Relaxed structures from a DFT study of an O vacancy near the interface of Al2O3 on Ga-terminated GaAs(001)

They can include metastable forms and reference structures, such as a clean host or a free molecule. Learned potentials proposed many of the starting structures, and made any amorphous part.

A reaction's end (Al56As48Ga56H4O94), relaxed in HSE06:
258
Lattice="11.3358 0 0 0 11.3358 0 -0.0466 0.1965 31.2178" pbc="T T T"
Ga 8.67 8.711 0.168
Ga 2.574 8.831 0.229
Ga 8.164 2.758 0.265
O 1.742 4.096 0.256
Ga 5.804 5.513 0.341
Ga 0.139 11.26 0.329
Ga 5.265 0.479 0.486
Ga 2.872 2.91 0.978
As 9.829 4.293 1.386
As 1.274 7.15 1.473
As 7.088 7.265 1.498
As 4.119 10.049 1.703
As 9.913 10.05 1.753
As 1.359 1.329 1.924
As 6.976 1.453 1.874
As 4.386 4.434 1.965
Ga 8.484 5.733 2.921
Ga 11.239 2.963 2.986
Ga 2.709 5.837 3.034
Ga 5.632 8.6 3
Ga 11.319 8.523 3.057
Ga 8.466 0.038 3.196
Ga 5.722 2.955 3.336
Ga 2.81 11.336 3.3
As 1.358 4.331 4.446
As 9.879 1.546 4.5
As 9.882 7.104 4.45
As 4.197 7.208 4.453
As 7.029 9.94 4.531
As 4.236 1.488 4.618
As 7.169 4.416 4.569
As 1.356 9.902 4.586
Ga 11.293 0.081 5.904
Ga 2.769 2.926 5.934
Ga 11.307 5.725 5.903
Ga 5.627 5.785 5.888
Ga 8.479 8.515 5.907
Ga 5.662 0.053 5.983
Ga 8.513 2.93 5.97
Ga 2.829 8.55 5.969
As 1.381 1.469 7.349
As 4.237 4.337 7.312
As 1.41 7.116 7.345
As 9.897 9.969 7.31
As 7.092 1.492 7.358
As 9.932 4.316 7.375
As 7.052 7.14 7.357
As 4.24 9.967 7.377
Ga 5.646 2.909 8.741
Ga 0.008 8.571 8.733
Ga 8.511 11.387 8.747
Ga 11.315 2.875 8.785
Ga 2.837 5.72 8.765
Ga 8.479 5.711 8.763
Ga 5.663 8.563 8.791
Ga 2.812 11.381 8.767
As 4.257 1.456 10.145
As 9.932 7.139 10.129
As 9.911 1.439 10.206
As 1.434 4.276 10.156
As 7.071 4.291 10.194
As 4.234 7.15 10.201
As 1.413 9.958 10.207
As 7.113 9.98 10.17
Ga 0.027 5.724 11.526
Ga 2.816 2.824 11.558
Ga 8.458 2.829 11.617
Ga 5.671 5.742 11.597
Ga 8.555 8.559 11.556
Ga 0.01 11.379 11.641
Ga 5.695 11.397 11.567
Ga 2.826 8.544 11.663
As 4.215 4.265 12.909
As 9.969 4.269 12.9
As 1.379 7.085 13.046
As 7.136 7.187 12.963
As 4.307 10.005 13.006
As 1.454 1.433 13.058
As 7.052 1.417 13.091
As 9.952 9.922 13.051
Ga 8.591 5.713 14.255
Ga 0.013 2.917 14.391
Ga 5.542 2.896 14.399
Ga 2.81 5.589 14.38
Ga 5.761 8.629 14.415
Ga 0.032 8.535 14.526
Ga 8.508 11.28 14.476
Ga 2.934 11.381 14.495
As 7.115 4.339 15.564
As 4.372 7.015 15.552
As 9.983 1.418 15.77
As 1.385 4.256 15.92
As 9.863 7.037 15.87
As 1.667 9.805 15.896
As 4.14 1.621 15.983
As 7.127 9.943 16.051
Ga 8.319 2.782 16.895
Ga 0.314 0.14 17.015
Ga 5.778 5.728 17.029
Ga 5.816 0.364 17.215
Ga 3.064 8.079 17.24
Ga 0.217 5.947 17.312
Ga 8.171 8.041 17.375
H 1.949 6.865 17.475
Ga 2.391 2.715 17.616
O 7.035 1.721 17.872
H 4.987 4.757 17.962
O 6.641 7.15 17.966
H 0.271 7.791 17.984
O 1.291 1.267 18.208
O 8.716 3.665 18.439
O 11.014 10.561 18.49
O 4.295 8.419 18.591
O 4.74 11.198 18.648
O 11.254 5.086 18.908
O 9.223 8.192 18.946
Al 10.9 8.876 18.904
O 2.82 3.893 18.997
O 2.122 10.078 19.433
Al 7.516 2.42 19.494
Al 5.77 7.637 19.568
Al 9.999 3.878 19.69
Al 3.786 9.738 19.724
Al 1.025 11.386 19.655
Al 5.171 0.736 20.069
O 6.359 3.776 20.058
Al 4.341 4.045 20.093
Al 1.339 4.777 20.137
O 4.847 6.033 20.184
O 6.877 0.753 20.31
O 9.095 2.311 20.321
O 1.81 6.63 20.27
O 0.298 3.2 20.373
O 7.276 6.892 20.429
O 6.106 9.298 20.471
O 11.189 8.62 20.641
O 4.328 2.203 20.659
Al 8.768 7.747 20.66
Al 7.201 5.181 20.814
O 9.009 4.905 20.865
O 10.849 11.304 20.871
Al 3.407 6.682 21.017
O 1.793 0.986 21.07
O 3.844 8.415 21.081
Al 7.29 10.531 21.239
O 4.236 10.984 21.151
O 3.013 4.665 21.279
O 8.681 9.395 21.265
Al 9.695 1.168 21.406
Al 0.508 7.104 21.411
Al 0.855 2.301 21.741
O 0.252 5.328 21.653
Al 10.348 9.831 21.685
Al 3.376 1.15 21.779
O 9.8 7.136 22.087
Al 4.988 9.294 22.177
O 8.503 0.303 22.258
Al 9.94 5.286 22.407
O 6.698 5.208 22.523
O 10.714 1.912 22.659
O 2.08 2.842 22.894
O 3.482 6.581 22.896
O 6.409 10.362 22.864
O 0.991 7.712 23.018
O 5.99 7.898 23.028
Al 2.907 4.538 23.058
O 6.622 2.139 23.282
O 8.966 3.892 23.341
Al 5.339 6.214 23.32
O 3.942 0.875 23.429
O 10.7 9.715 23.403
Al 7.179 3.819 23.526
O 3.655 9.429 23.536
O 4.566 4.422 23.62
Al 7.611 0.388 23.784
Al 2.592 7.95 23.785
Al 10.596 7.629 23.857
Al 9.793 2.508 24.045
O 10.606 5.837 24.04
Al 7.074 8.912 24.074
O 1.457 0.721 24.299
Al 5.277 1.638 24.276
Al 3.042 10.916 24.429
Al 0.353 10.704 24.514
Al 1.495 2.619 24.649
O 1.976 4.508 24.609
O 8.192 10.222 24.587
O 8.756 7.842 24.694
O 8.718 1.427 24.866
O 11.116 3.119 25.001
O 1.737 9.714 25.019
O 5.261 6.315 25.073
O 6.377 0.539 25.227
O 6.762 4.231 25.173
Al 4.954 4.487 25.4
Al 10.862 4.843 25.424
O 4.606 2.677 25.499
O 2.301 7.221 25.476
Al 9.448 9.414 25.5
O 10.992 8.182 25.597
O 6.067 8.982 25.617
O 10.575 10.803 25.854
O 3.956 11.418 25.907
Al 2.222 5.511 26.055
Al 1.305 8.491 26.237
O 9.37 5.155 26.347
Al 5.827 7.357 26.334
Al 7.756 1.182 26.438
O 1.99 2.325 26.399
Al 5.615 10.552 26.363
Al 8.942 7.129 26.51
Al 3.662 1.741 26.596
Al 7.573 4.601 26.715
O 3.737 4.905 26.663
O 0.599 5.28 26.774
O 7.315 6.531 26.805
O 7.899 2.812 27.057
O 8.858 8.937 27.106
O 6.652 0.176 27.617
O 4.603 7.261 27.595
Al 10.505 11.1 27.58
O 9.042 0.702 27.818
Al 0.835 2.313 27.8
O 6.039 4.557 27.818
O 2.063 9.039 27.757
O 4.798 9.869 27.834
O 0.668 0.571 28.043
O 10.655 3.181 28.01
O 9.909 6.936 28.013
Al 10.384 5.2 28.11
O 4.329 1.693 28.203
Al 4.503 5.567 28.278
Al 8.993 2.687 28.441
Al 3.725 8.566 28.384
O 10.991 9.715 28.529
O 8.619 4.537 28.768
Al 9.64 8.565 28.772
Al 4.825 11.339 28.763
Al 1.408 10.371 28.923
O 1.848 2.851 29.133
O 3.03 5.393 29.13
Al 7.683 11.473 29.217
Al 6.944 4.882 29.301
O 3.01 11.31 29.285
Al 3.126 1.731 29.53
O 0.095 5.363 29.591
O 8.411 9.859 29.726
Al 1.708 4.591 29.801
O 5.682 6.054 29.752
O 8.28 1.867 29.887
O 3.506 8.498 30.059
O 6 11.467 30.078
H 10.765 0.978 30.428
O 9.784 7.741 30.478
O 1.177 10.155 30.708
O 6.908 4.242 30.934
O 3.939 1.975 31.049
Ga 10.857 6.276 31.141

A reaction's end (Al56As48Ga56H2O94), relaxed in HSE06:
256
Lattice="11.3358 0 0 0 11.3358 0 -0.0466 0.1965 31.2178" pbc="T T T"
Ga 8.668 8.693 0.149
O 1.736 4.084 0.231
Ga 2.566 8.821 0.224
Ga 8.161 2.742 0.252
Ga 5.798 5.498 0.316
Ga 0.131 11.254 0.312
Ga 5.26 0.469 0.482
Ga 2.858 2.902 0.973
As 9.81 4.29 1.382
As 1.252 7.15 1.468
As 7.064 7.265 1.481
As 4.096 10.052 1.703
As 9.891 10.054 1.737
As 1.332 1.334 1.918
As 6.958 1.461 1.871
As 4.366 4.442 1.951
Ga 8.455 5.74 2.915
Ga 11.214 2.967 2.994
Ga 2.687 5.843 3.035
Ga 5.605 8.602 3.001
Ga 11.289 8.53 3.052
Ga 8.443 0.041 3.194
Ga 5.694 2.966 3.332
Ga 2.78 11.345 3.299
As 9.841 7.123 4.448
As 9.839 1.561 4.508
As 1.322 4.351 4.452
As 4.156 7.226 4.463
As 6.991 9.957 4.532
As 4.197 1.508 4.616
As 7.13 4.435 4.569
As 1.314 9.92 4.585
Ga 11.252 0.098 5.915
Ga 2.729 2.947 5.942
Ga 11.261 5.75 5.911
Ga 5.584 5.802 5.898
Ga 8.435 8.534 5.914
Ga 5.619 0.076 5.989
Ga 8.467 2.952 5.979
Ga 2.777 8.575 5.983
As 4.182 4.366 7.327
As 9.842 9.997 7.322
As 1.33 1.5 7.358
As 7.033 1.525 7.372
As 9.874 4.352 7.386
As 1.339 7.157 7.364
As 6.998 7.17 7.366
As 4.181 10.006 7.389
Ga 2.755 0.089 8.793
Ga 8.453 0.084 8.758
Ga 5.584 2.941 8.771
Ga 11.258 2.911 8.793
Ga 8.418 5.746 8.785
Ga 2.774 5.761 8.772
Ga 5.599 8.595 8.799
Ga 11.267 8.608 8.775
As 4.181 1.51 10.192
As 9.846 1.483 10.215
As 1.359 4.332 10.162
As 7.001 4.337 10.222
As 4.161 7.195 10.211
As 9.831 7.189 10.18
As 1.345 10.012 10.235
As 7.036 10.024 10.177
Ga 11.284 5.767 11.55
Ga 5.625 0.092 11.595
Ga 2.74 2.915 11.593
Ga 8.395 2.869 11.634
Ga 5.589 5.795 11.624
Ga 8.426 8.61 11.613
Ga 11.278 0.108 11.669
Ga 2.754 8.59 11.685
As 9.884 4.319 12.929
As 4.13 4.357 12.971
As 6.968 7.261 13.043
As 4.239 10.036 13.042
As 1.36 1.549 13.088
As 6.979 1.463 13.106
As 1.312 7.124 13.058
As 9.866 9.981 13.057
Ga 8.479 5.778 14.242
Ga 2.879 0.158 14.448
Ga 5.471 2.947 14.41
Ga 11.274 3.034 14.484
Ga 2.732 5.682 14.476
Ga 11.255 8.552 14.504
Ga 8.421 11.32 14.497
Ga 5.543 8.626 14.594
As 6.988 4.44 15.573
As 9.865 1.494 15.803
As 9.823 7.022 15.849
As 1.547 9.943 15.779
As 4.008 7.18 15.893
As 4.094 1.654 16
As 1.294 4.406 16.035
As 7.07 9.969 16.088
Ga 8.224 2.903 16.898
Ga 0.208 0.185 16.98
Ga 5.626 5.806 17.056
Ga 5.812 0.422 17.23
Ga 8.185 8.022 17.33
Ga 0.263 6.24 17.505
Ga 2.343 2.745 17.602
Ga 2.767 8.659 17.645
O 6.995 1.791 17.893
H 5.018 4.733 18.04
O 6.668 7.139 17.962
O 1.28 1.218 18.187
O 11.204 10.346 18.412
O 8.705 3.694 18.468
O 4.385 8.439 18.628
O 4.809 11.247 18.704
Al 11.086 8.631 18.764
O 9.372 8.036 18.866
O 2.823 3.876 19.014
O 11.267 5.082 18.951
O 2.367 9.973 19.197
Al 7.557 2.443 19.502
Al 5.828 7.614 19.548
Al 1.136 11.262 19.542
Al 10.037 3.879 19.68
Al 4.074 9.764 19.799
Al 5.226 0.805 20.121
O 6.391 3.781 20.085
Al 4.384 4.052 20.077
Al 1.382 4.74 20.128
O 4.913 6.059 20.203
O 6.935 0.762 20.325
O 9.145 2.304 20.31
O 1.883 6.604 20.259
O 0.346 3.16 20.355
O 7.337 6.904 20.419
O 6.087 9.313 20.453
Al 8.869 7.696 20.588
O -0.018 8.571 20.55
O 4.356 2.239 20.7
Al 7.241 5.191 20.816
O 10.903 11.268 20.751
O 9.051 4.911 20.867
O 1.866 0.861 20.997
Al 3.467 6.691 21.035
O 3.86 8.44 21.146
O 8.744 9.37 21.126
Al 7.342 10.509 21.215
O 4.299 11.024 21.188
Al 9.747 1.115 21.345
O 3.085 4.667 21.274
Al 0.576 7.063 21.399
Al 10.423 9.783 21.567
Al 0.905 2.186 21.66
O 0.323 5.29 21.659
Al 3.393 1.185 21.822
O 9.899 7.137 22.041
O 8.572 0.249 22.229
Al 5.04 9.262 22.249
Al 10.003 5.261 22.39
O 6.76 5.199 22.53
O 10.778 1.826 22.616
O 2.174 2.727 22.805
O 3.555 6.562 22.906
O 6.483 10.324 22.852
Al 2.984 4.472 23.027
O 1.061 7.684 22.999
O 6.05 7.869 23.041
O 6.681 2.109 23.271
O 9.031 3.85 23.314
Al 5.394 6.184 23.328
O 10.767 9.685 23.303
O 3.994 0.85 23.458
Al 7.239 3.792 23.513
O 4.629 4.379 23.62
O 3.733 9.402 23.59
Al 7.669 0.344 23.76
Al 10.661 7.622 23.815
Al 2.652 7.921 23.785
Al 9.847 2.447 23.991
O 10.638 5.827 24.02
Al 7.146 8.861 24.093
O 1.498 0.677 24.269
Al 5.344 1.613 24.28
Al 3.09 10.891 24.447
O 2.029 4.428 24.546
Al 0.388 10.656 24.461
Al 1.541 2.56 24.601
O 8.256 10.187 24.572
O 8.78 7.809 24.682
O 8.769 1.391 24.839
O 11.163 3.078 24.946
O 1.774 9.679 24.996
O 5.307 6.283 25.08
O 6.431 0.493 25.213
O 6.82 4.21 25.157
Al 5.012 4.454 25.406
Al 10.87 4.797 25.386
O 4.681 2.645 25.514
O 2.323 7.177 25.457
Al 9.491 9.375 25.502
O 11.029 8.176 25.554
O 6.121 8.953 25.625
O 10.62 10.769 25.817
O 3.996 11.39 25.928
Al 2.244 5.454 25.999
Al 1.341 8.461 26.217
O 9.395 5.126 26.321
Al 5.86 7.33 26.341
Al 7.798 1.145 26.415
O 2.027 2.291 26.364
Al 5.655 10.521 26.37
Al 8.965 7.092 26.494
Al 3.704 1.722 26.593
O 3.753 4.867 26.633
Al 7.609 4.566 26.713
O 0.627 5.223 26.72
O 7.345 6.501 26.818
O 7.921 2.774 27.035
O 8.886 8.903 27.093
Al 10.54 11.079 27.547
O 4.614 7.236 27.58
O 6.684 11.488 27.609
O 2.088 9.017 27.738
O 9.078 0.678 27.792
Al 0.861 2.292 27.763
O 6.043 4.527 27.784
O 4.831 9.838 27.843
O 0.696 0.551 28.015
O 10.674 3.157 27.98
O 9.955 6.91 27.981
Al 10.406 5.168 28.079
O 4.349 1.673 28.209
Al 4.503 5.539 28.249
Al 9.014 2.651 28.418
Al 3.743 8.54 28.381
O 11.013 9.693 28.503
O 8.618 4.511 28.722
Al 9.665 8.539 28.755
Al 4.833 11.314 28.764
Al 1.425 10.35 28.909
O 1.861 2.832 29.105
O 3.03 5.375 29.1
Al 7.695 11.452 29.21
Al 6.944 4.857 29.273
O 3.023 11.288 29.276
Al 3.133 1.712 29.522
O 0.096 5.336 29.569
O 5.679 6.025 29.723
O 8.425 9.841 29.706
Al 1.713 4.57 29.776
O 8.293 1.845 29.868
O 3.498 8.482 30.054
O 6.009 11.45 30.077
H 10.77 0.966 30.399
O 9.783 7.718 30.456
O 1.176 10.149 30.694
O 6.911 4.227 30.908
O 3.928 1.962 31.047
Ga 10.858 6.25 31.126
